Relaxed point defects in InTe (C2/m)

Each is one defect in a periodic cell, named by the atoms that it adds and removes. Nearby atoms may have rearranged, and its site needn't be the most stable one. Unless it was free, the lattice is the bulk crystal's, which may come from another functional.

One Te vacancy (In24Te23, charge -1, atomic moments summing to 0.6 μB), relaxed in r2SCAN+rVV10:
47
Lattice="-9.1688 6.4731 -0.2368 -2.4714 4.3154 10.6974 9.1688 10.7885 0.2368" pbc="T T T"
In -2.622 6.518 0.639
In -2.659 2.132 0.689
In -2.554 10.732 0.686
In 6.469 8.653 0.96
Te -1.117 4.342 1.702
In -5.176 10.984 1.704
Te -1.008 8.577 1.823
Te -6.924 8.686 1.789
Te -1.087 12.977 1.799
In -5.04 6.571 1.998
Te 8.092 10.814 2.007
In 3.868 8.45 2.076
Te 2.192 10.85 2.116
Te 2.285 15.174 2.062
In 4.084 12.959 2.275
In -2.266 4.348 4.348
In -2.332 8.755 4.407
In -2.301 12.97 4.434
In -2.325 17.237 4.368
Te -4.27 10.889 4.482
Te -4.217 15.089 4.568
Te -4.123 6.51 4.708
Te 5.042 12.979 4.965
Te -7.567 8.571 5.677
Te 1.55 6.53 5.85
Te 1.626 10.778 6.027
Te 1.551 15.024 5.983
In -0.217 4.302 6.246
In -0.282 17.202 6.291
In -0.308 8.696 6.401
In -0.308 12.853 6.463
In -6.529 12.939 8.299
In -6.548 8.57 8.362
Te -4.692 10.744 8.512
Te -4.595 15.021 8.537
Te -4.685 6.422 8.585
In 2.616 10.712 8.749
Te -10.522 10.783 8.667
In 2.628 15.018 8.655
Te 4.517 12.895 8.832
Te -1.372 17.24 8.963
Te -1.238 8.744 9.116
Te -1.197 12.765 9.217
In -8.938 12.946 9.693
In 0.211 15.104 10.033
In 0.205 19.424 9.957
In 0.491 10.732 10.616

One interstitial In atom (In25Te24, charge +1), relaxed in r2SCAN+rVV10:
49
Lattice="-9.1688 6.4731 -0.2368 -2.4714 4.3154 10.6974 9.1688 10.7885 0.2368" pbc="T T T"
In -2.552 2.181 0.669
In -2.798 6.322 0.656
In -2.771 10.734 0.725
In 6.463 8.749 0.859
Te -1.251 12.981 1.713
Te -1.059 4.358 1.763
Te -1.264 8.509 1.767
Te -7 8.669 1.855
Te 2.487 10.9 1.935
Te 8.099 10.787 1.968
Te 2.157 15.107 2.047
In -5.179 6.494 2.063
Te 2.194 6.557 2.132
In -5.163 10.83 2.109
In 4.132 8.61 2.32
In 4.214 13.164 2.255
In -0.056 10.761 3.556
In -2.242 4.354 4.408
In -2.325 13 4.436
In -2.255 17.303 4.372
In -2.351 8.58 4.475
Te -4.209 6.429 4.749
Te -4.159 10.809 4.788
Te -4.149 15.177 4.781
Te 5.065 12.982 4.968
Te -7.512 8.623 5.679
Te 1.644 15.074 5.872
Te 1.662 6.478 5.966
Te 1.684 10.753 6.129
In -0.199 17.256 6.245
In -0.191 4.316 6.297
In -0.218 12.942 6.329
In -0.24 8.579 6.371
In -6.566 8.56 8.372
In -6.557 12.9 8.427
In 2.691 15.081 8.537
Te -4.643 6.457 8.569
Te -4.72 10.734 8.595
Te -10.53 10.796 8.697
Te -4.653 15.028 8.665
In 2.707 10.738 8.823
Te 4.538 12.936 8.803
Te -1.384 17.26 8.885
Te -1.375 8.651 9.008
Te -1.359 12.938 8.972
In -8.977 12.956 9.767
In 0.245 15.142 9.813
In 0.207 10.804 10.034
In 0.18 19.42 9.954

In in place of one Te atom (In25Te23, charge -1), relaxed in r2SCAN+rVV10:
48
Lattice="-9.1688 6.4731 -0.2368 -2.4714 4.3154 10.6974 9.1688 10.7885 0.2368" pbc="T T T"
In -2.559 2.111 0.717
In -2.556 6.507 0.682
In -2.802 10.683 0.816
In 6.28 8.681 1.085
Te -0.996 4.34 1.695
Te -0.95 8.625 1.726
Te -1.255 12.963 1.725
Te -6.969 8.533 1.769
Te -1.044 17.207 1.757
In -4.991 6.528 1.998
Te 2.334 15.161 2.061
In -5.217 10.768 2.219
Te 2.182 11.036 2.161
In 2.377 6.537 2.265
In 4.187 13.024 2.295
In 3.901 8.791 2.577
In -2.166 4.322 4.343
In -2.126 8.603 4.343
In -2.268 12.951 4.39
In -2.141 17.32 4.416
Te -4.021 6.473 4.7
Te -3.995 10.694 4.829
Te -3.986 15.204 4.911
Te 5.138 12.983 5.004
Te -7.385 8.6 5.698
Te 1.75 6.442 5.821
Te 1.677 15.068 5.977
Te 1.682 10.796 6.082
In -0.1 4.269 6.219
In -0.107 8.602 6.224
In -0.223 12.923 6.278
In -0.118 17.268 6.317
In -6.469 8.578 8.413
In -6.533 12.908 8.371
Te -4.694 6.353 8.603
Te -10.493 10.733 8.602
Te -4.638 10.764 8.581
In 2.546 15.02 8.71
Te -4.848 15.152 8.7
Te -1.434 8.536 8.779
In 2.27 10.741 8.932
Te -1.495 13.065 8.853
Te -1.344 17.293 8.933
Te 4.299 12.826 8.979
In -8.997 12.944 9.67
In 0.253 19.427 9.955
In 0.123 15.11 10.054
In -0.314 10.813 10.191

In in place of one Te atom (In25Te23, charge -3), relaxed in r2SCAN+rVV10:
48
Lattice="-9.1688 6.4731 -0.2368 -2.4714 4.3154 10.6974 9.1688 10.7885 0.2368" pbc="T T T"
In -2.621 2.134 0.681
In -2.542 6.445 0.728
In -2.983 10.747 0.802
In 6.178 8.599 1.029
Te -1.211 12.953 1.644
Te -0.987 4.254 1.741
Te -1.054 8.682 1.663
Te -6.889 8.608 1.853
Te 8.017 10.725 1.918
In -4.988 6.553 2.031
Te 2.242 10.906 2.063
Te 2.308 15.182 2.073
In -5.449 11.285 2.177
In 4.123 12.983 2.24
In 3.694 8.299 2.407
In 1.361 6.576 2.598
In -2.073 8.632 4.343
In -2.195 12.952 4.306
In -2.199 17.259 4.34
In -2.133 4.311 4.389
Te -3.972 6.48 4.721
Te -3.948 10.729 4.748
Te -4.009 15.123 4.749
Te 5.139 12.978 4.946
Te -7.414 8.614 5.717
Te 1.695 15.093 5.935
Te 1.838 6.408 6.033
Te 1.722 10.778 5.977
In -0.181 12.907 6.227
In -0.087 4.314 6.299
In -0.049 8.564 6.26
In -0.158 17.262 6.257
In -6.46 8.596 8.422
In -6.415 12.923 8.516
Te -4.665 6.39 8.576
Te -4.57 10.726 8.636
Te -10.435 10.792 8.685
In 2.621 15.012 8.659
Te -4.755 15.181 8.67
In 2.346 10.762 8.843
Te -1.349 12.974 8.838
Te -1.225 8.601 8.869
Te 4.406 12.861 8.895
Te -1.303 17.288 8.909
In -8.877 12.981 9.791
In 0.189 15.081 9.987
In 0.264 19.426 9.975
In -0.013 10.872 10.498

In in place of one Te atom (In25Te23, charge -2, atomic moments summing to 0.5 μB), loosely relaxed in r2SCAN+rVV10:
48
Lattice="-9.1688 6.4731 -0.2368 -2.4714 4.3154 10.6974 9.1688 10.7885 0.2368" pbc="T T T"
In -2.568 2.132 0.707
In -2.519 6.474 0.705
In -2.896 10.691 0.812
In 6.213 8.608 1.066
Te -0.954 4.306 1.737
Te -0.961 8.638 1.712
Te -1.234 12.951 1.688
Te -6.905 8.575 1.812
In -4.962 6.555 2.016
Te 8.043 10.707 1.962
Te 2.23 10.991 2.115
In -5.374 11.122 2.143
Te 2.342 15.185 2.073
In 4.174 13.019 2.274
In 1.683 6.607 2.405
In 3.764 8.512 2.486
In -2.11 8.636 4.347
In -2.139 4.313 4.38
In -2.239 12.948 4.35
In -2.191 17.273 4.387
Te -3.984 6.476 4.715
Te -3.992 10.721 4.758
Te -4.022 15.149 4.825
Te 5.141 12.983 4.988
Te -7.406 8.595 5.708
Te 1.779 6.427 5.915
Te 1.699 10.786 6.018
Te 1.683 15.08 5.961
In -0.088 8.587 6.244
In -0.091 4.283 6.275
In -0.208 12.919 6.259
In -0.152 17.256 6.292
In -6.46 8.585 8.415
In -6.47 12.909 8.433
Te -4.67 6.373 8.593
Te -4.594 10.74 8.601
Te -10.463 10.755 8.653
In 2.575 15.033 8.693
Te -4.776 15.149 8.672
Te -1.318 8.56 8.828
In 2.357 10.732 8.849
Te 4.345 12.852 8.949
Te -1.407 13.012 8.857
Te -1.331 17.299 8.931
In -8.927 12.951 9.735
In 0.148 15.105 10.025
In 0.267 19.425 9.972
In -0.098 10.815 10.321
